Relaxed structures: AgTi on amorphous Al2O3

The learned potential PET-MAD made the oxide and the electrode by melting and quenching. DFT then relaxed the atoms toward forces of 0.1 eV/Å.

A periodic stack of oxide and electrode (Ag35Al58O87Ti35), relaxed in r2SCAN:
215
Lattice="10.5 0 0 0 10.5 0 0 0 27.6399" pbc="T T T"
Al 2.406 6.349 0.037
O 8.603 2.659 0.198
Al 1.391 3.2 0.45
O 6.271 6.932 0.416
Al 8.188 10.317 0.432
O 0.765 6.806 0.476
O 8.816 8.561 0.567
O 3.072 2.584 0.724
O 8.931 6.029 0.741
Al 4.521 1.579 0.823
Al 5.056 5.894 1.202
O 1.881 9.699 1.176
O 0.482 1.541 1.306
O 10.497 4.061 1.25
Al 7.416 7.848 1.384
O 6.761 9.462 1.5
O 3.439 6.516 1.551
Al 10.373 5.753 1.832
Al 9.133 2.452 1.902
O 8.411 0.758 1.974
O 5.63 1.387 2.174
O 7.777 3.516 2.583
O 5.731 5.148 2.605
Al 6.821 0.113 2.826
Al 1.935 9.543 2.892
Al 0.68 1.158 2.986
O 1.045 6.388 3.014
O 7.364 7.144 3.016
Al 6.406 2.599 3.24
Al 7.577 5.237 3.201
Al 2.755 6.587 3.154
O 2.375 0.724 3.445
O 9.329 5.588 3.415
O 0.233 9.957 3.437
O 10.187 2.456 3.533
O 2.712 8.268 3.8
O 3.221 5.171 4.031
O 6.02 9.479 4.136
O 7.16 1.295 4.218
O 5.075 3.139 4.192
Al 5.038 4.938 4.338
Al 6.544 7.799 4.414
Al 0.058 6.252 4.49
O 6.964 4.829 4.835
O 5.186 6.736 4.785
Al 0.045 3.147 5.146
Al 2.499 0.996 5.23
Al 10.47 9.546 5.15
O 0.349 7.812 5.304
O 0.702 4.839 5.354
O 1.577 2.405 5.536
Al 2.327 8.352 5.642
O 4.214 1.075 5.708
Al 2.538 4.893 5.719
O 1.627 10.005 5.732
Al 5.282 10.129 5.671
Al 7.782 1.333 5.886
Al 4.926 2.737 5.923
O 8.982 2.811 5.933
O 9.077 10.262 5.926
O 7.351 7.844 5.996
O 2.779 6.685 6.139
O 4.126 8.851 6.128
O 4.182 4.32 6.183
Al 7.664 4.032 6.278
Al 4.509 7.114 6.363
O 6.573 2.634 6.528
O 6.709 10.47 6.665
Al 7.981 9.253 6.962
O 8.014 5.259 7.391
Al 7.238 6.757 7.543
O 5.452 6.691 7.75
Ag 1.616 4.145 8.254
Ag 1.195 7.138 8.342
O 8.203 8.091 8.311
Ag 2.721 1.595 8.453
Ag 3.279 9.198 8.645
Ag 0.663 9.901 8.743
Ag 9.174 1.263 8.97
Ti 3.845 6.249 9.12
Ti 9.398 7.804 9.997
Ag 5.206 1.161 10.234
Ti 3.251 3.525 10.433
Ag 7.323 9.792 10.391
Ag 8.907 4.744 10.527
Ti 1.282 5.424 10.572
Ti 0.517 2.621 10.704
Ag 6.663 6.714 10.749
Ag 2.498 0.393 10.849
Ti 1.708 8.137 10.908
Ag 4.682 8.743 10.86
Ag 5.941 3.949 11.072
Ti 10.036 10.194 11.239
Ti 7.925 1.894 11.277
Ti 3.852 6.035 11.431
Ti 10.455 6.476 12.598
Ag 8.204 8.358 12.658
Ag 4.129 1.945 12.758
Ti 1.913 4.038 12.791
Ti 6.1 10.349 12.817
Ti 1.089 1.219 13.011
Ti 9.646 3.342 13.008
Ag 7.606 5.412 13.009
Ag 3.27 9.608 13.18
Ag 5.496 7.538 13.264
Ti 8.755 0.637 13.556
Ti 6.775 2.622 13.596
Ag 4.663 4.644 13.62
Ag 2.525 6.864 13.6
Ti 0.374 9.02 13.623
Ag 0.657 5.046 15.044
Ti 8.997 7.037 15.039
Ag 2.792 2.776 15.058
Ti 7.047 9.214 15.26
Ti 5.037 0.615 15.363
Ti 0 2.038 15.379
Ti 8.357 4.149 15.489
Ti 6.322 6.113 15.451
Ti 4.11 8.428 15.528
Ti 1.994 10.469 15.549
Ti 7.604 1.509 16.04
Ti 5.581 3.393 16.025
Ti 1.363 7.771 15.959
Ti 3.554 5.613 16.084
Ag 9.71 9.734 16.084
Ag 1.592 3.77 17.424
Ag 3.562 1.783 17.532
Ag 9.953 5.752 17.508
Ag 7.87 7.71 17.539
Ti 7.135 4.885 17.651
Ag 5.835 9.87 17.698
Ti 2.879 9.355 17.788
Ag 0.778 0.886 17.949
Ag 9.268 2.95 17.952
Ag 5.04 7.12 18.008
Ti 2.138 6.549 18.266
Ag 8.468 0.193 18.4
Ti 6.261 2.23 18.501
Ti 0.118 8.397 18.455
Ti 4.652 4.343 18.593
Ag 4.218 0.382 19.754
Al 6.892 6.432 19.856
O 2.186 5.771 20.046
Ag 3.598 8.219 20.195
O 9.939 8.054 20.27
Ag 1.575 10.14 20.26
O 6.464 2.215 20.407
O 4.719 4.281 20.555
Al 0.802 6.862 20.724
O 7.092 7.973 20.784
Al 3.296 5.068 21.229
O 7.357 5.226 21.205
Al 8.665 8.619 21.368
O 10.439 5.511 21.54
O 8.313 10.306 21.51
Al 7.068 0.997 21.604
Al 6.178 3.727 21.568
Al 5.637 8.742 21.55
O 1.624 7.84 21.919
O 5.623 10.475 22.145
Al 8.796 5.633 22.177
O 3.909 6.397 22.197
O 2.308 4.202 22.372
O 7.231 2.439 22.642
O 4.381 2.433 22.774
O 8.951 7.404 22.782
Al 0.655 4.733 23.084
O 5.847 7.865 23.104
Al 4.349 0.722 23.186
O 5.745 4.499 23.224
Al 2.556 7.134 23.239
O 9.195 4.359 23.345
Al 5.211 6.162 23.52
O 2.579 0.913 23.623
Al 2.748 2.9 23.61
O 1 6.365 23.916
Al 8.25 2.976 23.965
O 1.08 3.307 24.121
Al 10.207 7.649 24.116
O 2.874 8.73 24.192
O 0.103 9.511 24.231
Al 5.379 2.935 24.255
Al 1.777 10.08 24.473
O 3.81 6.436 24.604
Al 6.75 8.254 24.591
O 5.171 1.004 24.727
O 9.374 1.738 24.671
O 7.813 9.583 24.68
O 6.941 2.967 25.147
O 3.802 3.37 25.097
O 6.491 6.537 25.061
Al 9.239 10.449 25.077
Al 0.047 2.93 25.434
Al 3.935 7.951 25.379
O 5.39 8.898 25.644
O 9.541 7.442 25.683
O 9.819 4.338 26.035
Al 5.599 0.095 26.154
O 1.83 10.244 26.27
Al 6.311 5.822 26.62
O 1.004 2.192 26.663
O 9.618 0.04 26.852
Al 7.039 2.643 26.92
Al 3.807 3.708 26.868
O 3.107 7.845 26.924
O 7.024 0.71 26.974
O 7.234 4.499 27.141
O 4.693 5.256 27.21
O 5.289 2.65 27.301
O 2.243 4.635 27.29
Al 9.746 7.331 27.348
Al 0.682 0.603 27.404
O 4.333 0.06 27.51
Al 8.964 4.4 27.505
Al 2.913 9.52 27.46

A periodic stack of oxide and electrode (Ag35Al58O87Ti35), relaxed in r2SCAN:
215
Lattice="10.5 0 0 0 10.5 0 0 0 27.7366" pbc="T T T"
O 9.881 0.822 0.048
O 2.606 1.937 0.309
O 7.175 2.426 0.346
O 6.992 7.566 0.563
O 2.3 9.968 0.576
Al 8.265 1.097 0.822
Al 2.328 8.047 0.806
Al 0.391 10.009 0.881
O 0.434 3.263 1.045
O 4.227 8.135 1.059
O 5.223 3.68 1.202
Al 7.049 4.155 1.165
Al 1.586 4.764 1.292
O 2.383 6.453 1.639
Al 2.479 0.957 1.731
O 0.686 8.367 1.683
O 0.011 5.44 1.965
Al 9.843 3.816 2.306
O 6.76 5.613 2.311
Al 7.312 7.267 2.327
O 0.903 0.54 2.398
O 8.649 0.642 2.439
O 8.117 3.669 2.468
Al 4.261 3.382 2.648
O 2.752 4.274 2.63
Al 0.126 7.029 2.715
Al 4.572 8.254 2.797
O 3.762 1.628 2.862
O 8.904 7.404 3.104
O 6.292 8.525 3.097
Al 2.775 5.93 3.276
Al 10.022 1.029 3.432
O 10.2 2.795 3.713
O 3.768 9.524 3.73
O 4.23 6.774 3.766
Al 7.172 4.601 3.895
O 5.328 3.878 3.985
O 1.32 6.564 4.015
Al 4.276 0.677 4.264
O 9.082 5.189 4.571
O 6.042 0.528 4.685
Al 6.515 9.298 4.736
O 6.89 6.25 4.819
Al 8.595 6.905 4.91
O 9.945 0.33 5.064
O 7.633 3.18 5.107
Al 9.387 3.573 5.113
O 2.814 3.488 5.275
Al 5.257 6.666 5.322
O 8.003 8.714 5.366
Al 4.452 3.875 5.598
Al 3.53 9.094 5.626
O 10.111 7.592 5.669
O 5.217 8.43 5.654
O 3.493 0.368 5.838
Al 6.732 1.838 5.819
Al 1.196 6.788 5.806
Al 9.611 9.27 5.886
O 2.377 7.997 6.115
O 10.414 2.811 6.333
O 4.666 5.423 6.32
O 5.125 2.412 6.39
Al 1.591 3.581 6.516
O 1.141 5.267 6.627
Al 9.769 1.216 6.837
O 7.944 1.1 6.859
Al 3.803 1.403 7.333
O 10.16 10.036 7.383
O 2.322 2.401 7.678
Ag 7.828 8.26 8.447
Ag 0.109 6.092 8.639
Ag 7.803 5.48 8.688
Ag 4.995 5.76 8.781
Ti 7.775 0.641 8.878
Ag 5.227 8.538 9.002
Ag 6.121 3.248 9.13
Ag 9.232 3.042 9.187
Ag 2.651 9.553 9.242
Ti 10.341 9.658 9.307
Ag 4.992 0.683 9.416
Ti 1.696 1.909 9.552
Ag 2.555 4.55 10.126
Ag 3.459 7.098 10.623
Ti 8.955 7.243 10.577
Ti 7.185 9.669 10.924
Ti 9.65 1.115 11.02
Ag 10.441 4.699 11.034
Ti 0.843 7.452 11.006
Ti 6.348 7.053 11.195
Ti 6.994 1.922 11.259
Ag 7.704 4.61 11.445
Ti 1.759 0.117 11.541
Ti 4.011 1.941 11.642
Ag 4.893 4.641 11.594
Ag 4.381 9.435 11.844
Ti 1.746 2.923 12.296
Ag 9.847 9.148 12.29
Ag 1.843 5.628 12.963
Ti 9.472 3.205 13.226
Ag 8.166 0.509 13.318
Ti 9.295 6.295 13.287
Ag 4.304 7.038 13.306
Ti 5.602 0.692 13.416
Ti 7.224 8.332 13.479
Ag 1.781 8.633 13.75
Ag 0.348 0.908 13.796
Ti 6.849 3.068 13.834
Ti 6.614 5.722 13.934
Ti 4.107 3.665 14.021
Ti 2.958 1.122 14.167
Ag 4.335 9.351 14.897
Ti 0.92 3.709 15.014
Ti 9.674 9.28 15.1
Ag 0.422 6.638 15.291
Ti 8.686 4.462 15.527
Ti 3.05 5.786 15.511
Ti 8.654 1.718 15.632
Ti 8.181 7.122 15.755
Ti 7.037 9.817 15.868
Ti 5.523 1.867 16.007
Ag 5.459 7.243 16.14
Ti 5.697 4.457 16.22
Ag 1.066 0.626 16.419
Ti 3.121 3.073 16.432
Ti 2.502 8.113 16.696
Ti 3.716 0.234 17.251
Ti 1.218 5.328 17.44
Ag 10.204 2.978 17.603
Ag 10.316 7.877 17.713
Ag 9.214 10.471 17.771
Ag 7.467 2.935 17.864
Ag 8.724 5.506 18.141
Ag 3.956 5.598 18.114
Ag 6.394 0.286 18.296
Ag 7.468 8.128 18.278
Ag 4.552 8.463 18.525
Ti 4.743 2.653 18.591
Ag 1.991 2.057 18.659
Ti 1.725 9.616 18.764
Al 3.492 0.583 20.387
O 4.918 1.96 20.511
O 7.636 1.128 20.557
O 7.797 8.556 20.693
O 2.04 9.911 20.727
O 10.261 3.334 20.876
Al 9.017 2.174 21.144
O 9.96 0.68 21.278
Al 8.553 9.994 21.354
O 2.579 2.027 21.464
O 4.801 10.175 21.455
Al 6.167 0.92 21.573
Al 7.374 7.203 21.647
O 5.541 7.223 21.74
Al 1.205 3.158 21.829
O 4.254 4.497 21.775
Al 0.74 10.165 21.855
Al 4.166 2.733 22.032
O 7.274 5.347 22.013
O 9.967 8.961 22.243
Al 5.511 5.532 22.273
Al 4.732 8.68 22.355
O 1.736 4.669 22.615
O 7.527 0.04 22.741
O 8.346 2.679 22.831
O 5.647 2.016 22.886
Al 8.236 4.417 23.239
O 7.975 7.454 23.307
O 3.306 8.616 23.432
O 0.635 2.692 23.496
Al 3.308 4.737 23.489
O 1.212 10.474 23.555
O 3.663 3.04 23.808
Al 9.46 8.303 23.756
Al 7.915 1.275 23.943
O 5.669 8.92 23.859
O 9.687 5.093 24.008
O 4.958 5.524 23.975
Al 0.793 4.355 24.219
Al 1.86 9.031 24.311
Al 0.577 1.339 24.532
Al 5.034 2.162 24.598
O 0.497 7.944 24.596
Al 7.003 8.148 24.649
O 9.397 0.888 24.946
O 7.46 4.458 24.865
O 2.282 5.265 24.906
Al 4.289 9.422 24.9
O 4.191 0.689 25.157
O 6.654 1.26 25.196
O 8.491 8.977 25.171
Al 5.831 5.139 25.51
Al 9.057 4.71 25.797
O 6.75 6.822 25.809
O 2.71 9.418 25.793
O 1.541 1.493 25.97
O 5.228 3.442 26.007
O 0.04 3.733 25.961
Al 0.316 7.586 26.335
O 5.427 9.029 26.317
Al 9.148 10.256 26.387
Al 6.119 0.181 26.537
Al 2.84 5.722 26.502
O 9.501 6.43 26.454
Al 2.985 0.604 26.71
O 4.565 6.14 26.709
O 1.886 7.173 26.992
Al 7.902 6.626 27.141
O 10.345 9.086 27.067
Al 1.188 2.857 27.187
O 2.211 4.419 27.436
O 7.78 4.91 27.433
Al 5.334 7.626 27.431
O 7.627 10.375 27.369
O 4.871 0.942 27.525
Al 5.44 2.598 27.569

A periodic stack of oxide and electrode (Ag35Al58O87Ti35), relaxed in r2SCAN:
215
Lattice="10.5 0 0 0 10.5 0 0 0 28.5949" pbc="T T T"
O 8.578 8.504 0.204
O 6.227 0.242 0.431
O 0.745 0.887 0.372
O 8.407 2.061 0.572
O 5.964 7.562 0.562
Al 6.67 5.988 0.698
Al 6.848 9.055 0.663
Al 9.617 7.227 0.854
Al 9.94 1.62 1.263
Al 2.266 1.555 1.408
O 5.155 5.148 1.422
Al 3.615 6.18 1.381
Al 2.067 8.827 1.632
O 8.249 6.342 1.656
Al 7.254 1.06 1.812
O 0.592 7.697 1.853
O 3.312 2.878 2.108
O 6.166 2.323 2.285
O 3.393 7.778 2.311
O 2.385 10.473 2.348
O 0.758 2.265 2.418
Al 5.009 3.563 2.423
O 2.313 5.35 2.374
O 7.122 9.729 2.383
O 9.028 0.986 2.675
Al 1.142 6.458 3.128
Al 8.362 6.063 3.37
Al 2.589 3.773 3.49
O 10.11 5.669 3.562
Al 10.282 1.531 3.768
O 4.294 4.312 3.913
O 7.405 4.742 3.92
Al 6.999 9.063 3.982
Al 2.436 0.388 4.083
Al 3.721 7.924 4.14
O 8.213 7.678 4.185
O 5.579 8.055 4.316
O 1.805 7.52 4.387
O 2.776 2.071 4.526
O 0.712 0.236 4.599
O 9.845 2.84 4.794
O 1.565 4.58 4.779
O 3.457 9.635 4.759
Al 10.278 4.564 5.005
O 7.028 10.332 5.319
Al 4.513 4.954 5.518
O 3.966 6.665 5.487
O 5.505 2.554 5.622
Al 7.427 4.493 5.644
O 8.945 5.564 5.887
Al 8.725 7.355 5.876
Al 3.829 2.283 5.98
Al 5.61 7.308 6.014
Al 1.349 7.618 6.112
O 10.156 8.34 6.112
Al 6.774 1.536 6.178
O 6.061 5.498 6.192
Al 0.33 10.03 6.237
O 7.931 2.922 6.44
Al 9.672 2.491 6.607
O 3.446 3.958 6.573
Al 1.823 4.63 6.618
Al 3.534 9.787 6.586
O 7.266 7.917 6.676
O 1.86 9.201 6.785
O 9.99 0.836 6.947
O 0.293 3.811 6.872
O 4.971 8.809 6.928
O 3.542 0.934 6.974
Al 6.616 9.558 7.001
O 1.505 6.245 7.08
O 6.678 0.64 7.684
Ag 0.329 1.62 9.443
Ag 0.26 4.474 9.361
Ag 7.971 1.777 9.462
Ag 0.705 7.396 9.675
Ag 5.365 0.359 9.839
Ag 3.988 2.822 9.916
Ag 3.681 8.17 10.017
Ag 6.809 8.401 9.977
Ag 9.495 9.708 10.119
Ag 8.126 5.37 10.172
Ag 2.974 5.473 10.253
Ag 2.503 0.188 10.691
Ag 6.479 3.284 11.304
Ti 1.709 3 11.54
Ti 9.33 3.187 11.459
Ag 5.763 6.281 11.553
Ti 8.922 7.511 11.648
Ti 0.657 5.591 11.839
Ti 7.503 0.297 11.856
Ti 5.071 9.233 12.118
Ti 0.038 0.873 12.209
Ti 4.489 1.45 12.445
Ti 0.904 8.54 12.375
Ti 3.996 4.255 12.543
Ag 3.225 7.145 12.786
Ti 7.953 5.109 13.213
Ti 2.656 10.285 13.435
Ag 7.047 7.972 13.482
Ti 8.568 1.781 13.832
Ti 0.039 3.719 13.791
Ti 10.097 6.783 13.908
Ti 9.228 9.537 13.859
Ti 6.027 2.973 13.992
Ti 2.456 2.467 14.075
Ti 6.312 0.166 14.25
Ti 2.051 5.306 14.525
Ag 5.399 5.854 14.467
Ti 0.535 0.731 14.89
Ag 4.558 8.516 14.875
Ti 1.651 8.292 15.256
Ti 4.065 0.983 15.518
Ag 8.752 3.946 15.845
Ag 7.98 6.87 15.819
Ag 4.08 3.811 15.907
Ti 1.248 3.244 16.434
Ti 0.094 6.076 16.365
Ti 9.057 1.246 16.541
Ag 6.481 2.032 16.527
Ti 9.804 9.089 16.573
Ag 6.828 9.478 16.598
Ti 6.456 4.827 16.897
Ag 2.888 6.219 16.901
Ti 1.832 0.039 16.981
Ti 5.491 6.946 17.209
Ti 3.906 8.907 17.459
Ti 1.182 8.216 18.207
Ag 4.604 1.143 18.4
Ag 8.846 5.68 18.424
Ag 9.724 3.102 18.513
Ag 4.168 4.266 18.691
Ti 10.446 0.296 18.849
Ti 7.7 0.579 18.764
Ag 1.235 5.056 18.862
Ag 8.508 8.324 18.912
Ag 2.012 2.267 18.965
Ag 6.848 3.174 19.116
Ag 5.861 9.037 19.368
Ag 3.614 7.033 19.497
Ti 2.652 10.017 19.592
Ag 6.333 5.987 19.665
O 9.088 0.744 20.341
Al 8.402 9.732 21.226
Al 8.114 2.104 21.323
O 2.559 9.557 21.593
O 3.196 6.543 21.816
O 10.096 9.194 21.775
O 6.93 3.371 22.008
O 6.615 5.983 22
O 7.377 0.523 22.077
O 4.764 1.301 22.105
O 1.371 1.577 22.107
Al 0.992 10.223 22.121
O 9.328 3.095 22.186
O 5.205 8.794 22.209
O 3.649 3.52 22.272
Al 3.478 8.201 22.306
Al 3.096 1.79 22.482
Al 5.358 2.969 22.526
O 7.939 8.433 22.564
Al 7.815 4.843 22.699
Al 2.935 5.093 22.742
O 9.319 5.956 22.683
Al 6.427 7.552 22.657
Al 9.563 7.746 22.681
Al 5.795 10.458 22.66
Al 0.393 2.93 22.852
O 1.216 4.577 23.062
Al 0.081 5.686 23.933
O 0.336 7.453 23.929
O 0.985 10.025 23.881
O 3.151 8.05 24.046
O 3.071 1.314 24.201
O 5.418 2.917 24.296
O 3.721 5.367 24.327
O 5.565 0.013 24.401
O 7.588 4.961 24.448
O 5.996 7.436 24.392
O 0.442 2.379 24.538
Al 1.551 8.488 24.82
Al 1.531 0.823 24.963
Al 4.321 6.975 25.042
Al 4.618 1.493 25.131
Al 4.737 4.23 25.319
Al 6.933 6.246 25.382
O 10.412 5.072 25.57
Al 5.558 9.551 25.945
O 3.836 2.969 26.131
Al 0.232 3.289 26.086
O 5.403 5.663 26.09
O 2.055 9.748 26.078
O 1.826 7.165 26.208
O 8.334 6.905 26.31
O 4.394 8.227 26.379
O 4.753 0.497 26.618
O 1.292 1.592 26.619
O 7.032 9.274 26.765
O 10.062 9.544 26.818
O 9.215 3.487 26.989
Al 9.104 5.372 26.969
Al 8.604 8.637 26.986
Al 2.614 2.63 27.274
O 1.565 4.068 27.262
Al 2.869 8.196 27.258
Al 1.46 5.873 27.41
Al 0.981 10.323 27.487
O 6.151 2.676 27.627
Al 7.738 3.187 27.965
Al 5.189 1.329 28.099
O 7.612 5 28.114
O 10.307 6.17 28.136
O 2.845 6.553 28.401
O 3.378 1.671 28.541
O 2.095 9.175 28.515

A periodic stack of oxide and electrode (Ag35Al58O87Ti35), relaxed in r2SCAN:
215
Lattice="10.5 0 0 0 10.5 0 0 0 26.9155" pbc="T T T"
O 8.826 5.883 0.065
Al 4.819 5.309 0.44
O 8.327 0.328 0.464
O 5.374 3.583 0.708
Al 7.636 7.154 0.685
O 8.156 2.834 0.799
O 5.869 6.63 0.783
O 3.097 5.413 0.922
O 4.586 0.8 0.981
O 3.706 8.592 1
Al 2.055 7.677 1.19
O 0.549 6.508 1.312
Al 2.883 10.255 1.251
Al 0.753 2.166 1.431
O 6.981 8.698 1.595
Al 6.838 3.406 1.815
O 1.526 3.617 1.929
Al 5.25 8.144 1.875
O 1.419 9.249 1.931
Al 8.316 1.111 2.037
O 2.183 1.238 1.975
O 8.342 6.896 2.356
O 9.959 1.672 2.487
O 6.711 1.769 2.526
Al 2.142 5.203 2.521
Al 5.263 0.794 2.622
Al 10.017 6.428 2.784
O 2.548 6.953 2.796
Al 2.738 2.599 3.129
O 6.963 4.562 3.095
Al 8.081 8.683 3.06
O 5.091 9.604 3.058
O 3.423 4.26 3.437
O 5.129 7.091 3.39
O 8.139 10.452 3.466
Al 0.836 9.19 3.63
O 4.209 1.703 3.654
O 0.635 5.403 3.729
O 9.91 8.031 3.753
Al 6.683 6.2 3.957
Al 10.431 1.719 4.2
Al 3.416 7.423 4.289
O 1.532 2.402 4.414
O 7.213 8.09 4.527
O 0.151 10.496 4.591
O 2.152 8.726 4.657
Al 5.693 9.079 4.696
O 8.983 2.518 4.845
O 8.28 5.826 4.896
Al 7.541 1.082 5.033
Al 4.144 4.63 5.055
Al 7.342 4.091 5.188
O 5.808 5.198 5.249
O 5.966 0.194 5.299
O 6.428 2.523 5.254
O 2.973 5.985 5.324
Al 4.766 1.672 5.402
Al 1.242 5.46 5.414
Al 9.133 7.306 5.428
O 4.316 8.463 5.569
O 3.777 3.143 5.926
O 3.22 0.761 6.068
Al 2.852 9.526 6.132
Al 2.081 2.35 6.165
O 0.205 6.647 6.163
Al 10.203 10.332 6.373
O 8.578 0.715 6.46
O 1.249 4.064 6.514
O 9.422 8.683 6.519
O 0.437 1.546 6.647
Al 9.303 2.417 6.759
O 8.109 3.845 6.832
O 1.268 9.445 7.147
Al 0.269 7.87 7.533
Ag 3.856 7.574 7.903
Ti 0.737 4.5 8.341
Ag 6.24 6.147 8.327
Ag 4.926 10.411 8.598
Ti 8.28 4.025 8.695
Ag 5.668 2.809 8.816
Ag 7.837 1.018 8.897
Ag 7.188 8.757 8.88
Ag 2.799 2.006 9.109
Ag 9.091 6.77 9.249
Ti 2.094 9.612 9.245
Ag 3.761 5.031 9.26
Ti 10.315 2.21 9.593
Ag 1.598 6.841 9.758
Ag 9.805 9.609 10.068
Ti 4.513 8.105 10.389
Ag 9.778 4.702 10.8
Ti 1.791 3.704 10.864
Ti 6.436 5.463 10.943
Ti 3.897 0.279 11.096
Ti 6.566 10.472 11.075
Ti 4.643 3.109 11.211
Ti 7.348 2.885 11.39
Ti 1.171 0.765 11.55
Ag 7.525 7.959 11.668
Ag 10.173 7.423 11.912
Ti 2.228 8.706 11.908
Ag 8.977 0.759 12.238
Ag 3.768 5.835 12.153
Ti 0.027 2.99 12.82
Ti 5.031 9.137 12.904
Ti 8.403 4.914 12.999
Ti 1.147 5.539 13.062
Ti 5.498 1.409 13.211
Ti 2.889 2.836 13.186
Ti 5.66 4.121 13.563
Ti 6.089 6.796 13.666
Ti 0.13 9.506 13.7
Ag 2.815 0.157 13.761
Ag 7.506 9.694 14.024
Ti 7.92 2.524 14.243
Ag 3.382 7.687 14.48
Ti 8.934 7.128 14.58
Ag 10.375 1.405 15.11
Ag 2.621 4.69 15.148
Ti 10.143 4.607 15.182
Ti 7.296 5.204 15.502
Ti 0.883 7.235 15.482
Ag 4.885 10.398 15.593
Ag 2.555 2.041 15.903
Ti 5.406 2.788 15.914
Ti 4.77 5.816 16.122
Ti 6.79 8.049 16.142
Ti 9.61 9.249 16.079
Ti 1.851 9.925 16.12
Ag 7.66 0.739 16.495
Ag 8.686 3.228 17.247
Ti 9.225 6.573 17.3
Ag 3.747 8.288 17.273
Ag 0.888 3.635 17.505
Ag 2.219 6.027 17.649
Ti 0.156 0.927 17.82
Ag 6.423 4.618 18.042
Ag 3.687 3.54 18.067
Ag 0.942 8.481 18.105
Ti 3.263 0.581 18.207
Ag 5.805 9.863 18.166
Ag 6.027 1.965 18.542
Ag 8.451 9.176 18.506
Ag 6 7.191 18.644
O 9.435 6.219 19.297
Al 8.888 4.542 19.617
O 10.466 0.803 19.837
O 2.829 0.555 20.071
Al 1.236 10.198 20.39
O 7.755 2.037 20.595
O 10.137 3.538 20.618
Al 9.952 7.326 20.616
O 1.023 8.43 20.593
Al 3.682 2.107 20.665
Al 9.443 1.872 20.796
O 8.836 8.719 20.803
O 7.624 4.726 20.934
O 5.069 3.267 21.008
O 0.949 6.087 21.21
O 6.281 7.573 21.158
O 2.604 3.515 21.256
Al 6.786 3.226 21.383
Al 1.031 4.317 21.396
Al 2.151 7.386 21.633
O 3.497 6.147 21.743
O 3.583 8.582 21.769
Al 4.102 4.496 21.875
Al 7.459 8.816 21.864
Al 7.358 6.222 21.979
O 9.171 6.436 22.033
O 1.505 0.06 22.166
Al 4.826 7.275 22.214
O 4.06 1.208 22.356
O 5.782 5.439 22.505
Al 3.239 10.143 22.488
O 9.473 1.304 22.557
O 6.954 10.28 22.57
O 6.675 2.499 23.084
O 0.569 4.521 23.118
Al 0.029 6.257 23.135
Al 7.785 1.088 23.26
O 1.3 7.57 23.334
O 7.443 7.682 23.282
Al 0.435 0.742 23.363
Al 4.948 2.223 23.538
O 4.263 3.846 23.563
O 4.924 7.19 24.056
O 3.217 9.563 24.183
O 1.066 2.145 24.292
Al 5.172 5.355 24.259
Al 0.277 3.717 24.631
O 9.785 6.152 24.748
Al 1.648 8.681 24.732
Al 6.533 7.705 24.777
O 0.671 10.205 24.773
O 8.09 0.824 25.02
O 6.779 5.656 25.063
O 4.823 1.455 25.181
O 9.082 3.492 25.195
Al 8.418 5.178 25.423
O 5.84 9.426 25.522
Al 4.271 10.209 25.451
O 4.178 5.071 25.726
Al 1.513 1.188 25.753
O 1.015 4.744 25.921
O 7.821 8.149 26.056
Al 7.502 9.916 26.121
O 1.411 7.676 26.223
Al 8.825 1.938 26.329
O 2.707 0.028 26.399
O 2.789 2.677 26.424
Al 2.634 4.436 26.412
Al 0.109 6.31 26.435
O 0.145 1.765 26.744
Al 4.453 2.201 26.807
